Relaxed structures: Fm-3m Al(110) on P213 PdGa(110)

3 cells of Al(110) on 1 of PdGa(110), with [1-1-2] along [001]; the film is strained by +0.4% and +0.4% in the plane and −0.1% along its normal. The learned potential PET-MAD placed the film on the substrate, for up to three pairs of terminations. DFT then relaxed up to 6 Å on each side of the interface, with the rest of the substrate held and the rest of the film rigid, and the same atoms of each slab alone.

The interface (Al27Ga16Pd16), relaxed in r2SCAN+rVV10:
59
Lattice="4.8894 0 0 0 6.9147 0 0 0 38.4" pbc="T T F"
Ga 3.574 1.845 6.519
Ga 1.698 3.65 6.78
Pd 4.2 4.193 7.453
Ga 0.703 6.311 7.471
Pd 3.098 6.895 8.099
Pd 0.712 1.762 8.4
Ga 3.203 2.374 9.195
Pd 1.739 4.474 9.22
Ga 4.107 5.191 9.8
Ga 1.678 0.022 10.209
Pd 4.178 0.714 10.88
Ga 0.761 2.801 10.884
Pd 3.158 3.446 11.62
Pd 0.696 5.186 11.86
Pd 1.749 0.984 12.604
Ga 3.212 5.829 12.604
Ga 4.122 1.729 13.247
Ga 1.677 3.457 13.69
Pd 4.186 4.175 14.328
Ga 0.753 6.266 14.311
Pd 3.131 0 15.065
Pd 0.683 1.721 15.339
Ga 3.194 2.362 16.043
Pd 1.739 4.448 16.064
Ga 4.121 5.197 16.668
Ga 1.659 0.032 17.137
Ga 0.768 2.781 17.791
Pd 4.142 0.749 17.854
Pd 3.16 3.437 18.516
Pd 0.734 5.141 18.712
Ga 3.19 5.834 19.444
Pd 1.669 1.09 19.645
Al 4.082 1.743 20.276
Al 1.926 3.631 20.662
Al 0.534 6.062 20.949
Al 1.394 1.4 22.167
Al 4.545 3.673 22.184
Al 3.019 6.003 22.185
Al 3.845 1.345 23.477
Al 2.168 3.653 23.511
Al 0.593 5.956 23.593
Al 4.647 3.621 24.944
Al 1.408 1.334 24.965
Al 3.051 5.932 24.962
Al 3.861 1.315 26.35
Al 2.231 3.62 26.35
Al 0.601 5.925 26.35
Al 1.416 1.316 27.784
Al 4.675 3.621 27.784
Al 3.045 5.926 27.784
Al 3.861 1.316 29.151
Al 2.232 3.621 29.151
Al 0.602 5.926 29.151
Al 1.412 1.323 30.617
Al 4.672 3.627 30.617
Al 3.042 5.932 30.617
Al 3.856 1.323 31.925
Al 2.227 3.628 31.925
Al 0.597 5.933 31.925

The strained slab of Fm-3m Al(110) alone (Al27), relaxed in r2SCAN+rVV10:
27
Lattice="4.8894 0 0 0 6.9147 0 0 0 25.6" pbc="T T F"
Al 3.821 1.358 7.172
Al 2.191 3.663 7.172
Al 0.561 5.968 7.172
Al 1.376 1.358 8.537
Al 4.636 3.663 8.537
Al 3.006 5.968 8.537
Al 3.821 1.359 9.957
Al 2.191 3.664 9.957
Al 0.561 5.968 9.957
Al 1.376 1.359 11.348
Al 4.636 3.664 11.348
Al 3.006 5.969 11.348
Al 3.82 1.36 12.796
Al 2.191 3.664 12.796
Al 0.561 5.969 12.796
Al 1.375 1.36 14.23
Al 4.635 3.665 14.23
Al 3.005 5.97 14.23
Al 3.821 1.361 15.597
Al 2.191 3.666 15.597
Al 0.561 5.971 15.597
Al 1.372 1.367 17.063
Al 4.631 3.672 17.063
Al 3.001 5.977 17.063
Al 3.816 1.367 18.37
Al 2.186 3.672 18.37
Al 0.556 5.977 18.37

The interface (Al27Ga16Pd16), relaxed in r2SCAN+rVV10:
59
Lattice="4.8894 0 0 0 6.9147 0 0 0 38.4" pbc="T T F"
Ga 1.809 3.571 6.528
Pd 4.25 4.178 7.164
Ga 0.708 6.335 7.16
Pd 3.14 6.857 7.839
Pd 0.76 1.762 8.056
Ga 3.251 2.327 8.664
Pd 1.747 4.475 8.915
Ga 4.132 5.168 9.477
Ga 1.679 0.036 9.864
Pd 4.185 0.719 10.534
Ga 0.773 2.796 10.511
Pd 3.172 3.437 11.238
Pd 0.725 5.189 11.564
Pd 1.749 0.984 12.237
Ga 3.212 5.829 12.237
Ga 4.122 1.729 12.88
Ga 1.677 3.457 13.323
Pd 4.193 4.202 13.966
Ga 0.768 6.272 13.966
Pd 3.13 0.034 14.716
Pd 0.694 1.719 14.939
Ga 3.228 2.368 15.728
Pd 1.796 4.508 15.677
Ga 4.149 5.281 16.302
Ga 1.733 0.129 16.869
Ga 0.785 2.814 17.205
Pd 4.197 0.783 17.673
Pd 3.094 3.46 18.173
Pd 0.745 5.205 18.328
Ga 3.244 5.736 19.173
Pd 1.753 0.96 19.515
Ga 0.228 3.1 19.662
Al 4.192 0.86 20.579
Al 2.65 3.218 20.733
Al 0.977 5.578 20.8
Al 1.782 0.955 22.115
Al 3.433 5.541 22.115
Al 0.158 3.253 22.235
Al 4.236 0.936 23.431
Al 2.607 3.236 23.52
Al 0.999 5.566 23.526
Al 1.807 0.939 24.922
Al 0.169 3.242 24.945
Al 3.432 5.562 24.907
Al 4.25 0.944 26.319
Al 2.62 3.249 26.319
Al 0.991 5.553 26.319
Al 1.805 0.945 27.753
Al 0.175 3.25 27.753
Al 3.435 5.554 27.753
Al 4.251 0.945 29.12
Al 2.621 3.25 29.12
Al 0.992 5.555 29.12
Al 1.802 0.952 30.586
Al 0.172 3.256 30.586
Al 3.432 5.561 30.586
Al 4.246 0.952 31.893
Al 2.616 3.257 31.893
Al 0.986 5.562 31.893

The interface (Al27Ga16Pd16), relaxed in r2SCAN+rVV10:
59
Lattice="4.8894 0 0 0 6.9147 0 0 0 38.4" pbc="T T F"
Ga 0.788 6.286 6.606
Pd 4.255 4.22 6.676
Pd 3.194 6.853 7.227
Pd 0.72 1.734 7.5
Ga 3.172 2.341 7.937
Pd 1.743 4.461 8.218
Ga 4.085 5.167 8.907
Ga 1.686 0.026 9.245
Pd 4.171 0.729 9.914
Ga 0.766 2.805 9.86
Pd 3.156 3.431 10.611
Pd 0.734 5.184 10.919
Pd 1.749 0.984 11.608
Ga 3.212 5.829 11.608
Ga 4.122 1.729 12.251
Ga 1.677 3.457 12.694
Pd 4.193 4.202 13.337
Ga 0.768 6.272 13.337
Pd 3.141 0 14.081
Pd 0.689 1.738 14.327
Ga 3.191 2.38 15.068
Pd 1.74 4.46 15.081
Ga 4.116 5.165 15.714
Ga 1.642 -0.001 16.116
Pd 4.138 0.72 16.778
Ga 0.734 2.814 16.75
Pd 3.133 3.462 17.605
Pd 0.655 5.218 17.824
Pd 1.669 0.898 18.545
Ga 3.169 5.778 18.684
Ga 4.163 1.542 19.157
Ga 1.331 3.394 19.43
Al 0.612 6.067 20.398
Al 3.791 3.775 20.555
Al 2.172 1.35 20.912
Al 1.33 3.707 22.04
Al 3.015 5.938 21.969
Al 4.577 1.346 22.07
Al 3.783 3.67 23.401
Al 0.537 5.987 23.384
Al 2.155 1.365 23.514
Al 4.591 1.343 24.848
Al 1.329 3.676 24.843
Al 2.976 5.964 24.826
Al 2.159 1.371 26.248
Al 3.789 3.676 26.248
Al 0.53 5.981 26.248
Al 4.604 1.37 27.682
Al 1.344 3.675 27.682
Al 2.974 5.98 27.682
Al 2.16 1.37 29.049
Al 3.79 3.675 29.049
Al 0.53 5.98 29.049
Al 4.6 1.363 30.515
Al 1.341 3.668 30.515
Al 2.97 5.973 30.515
Al 2.155 1.363 31.822
Al 3.785 3.668 31.822
Al 0.525 5.973 31.822
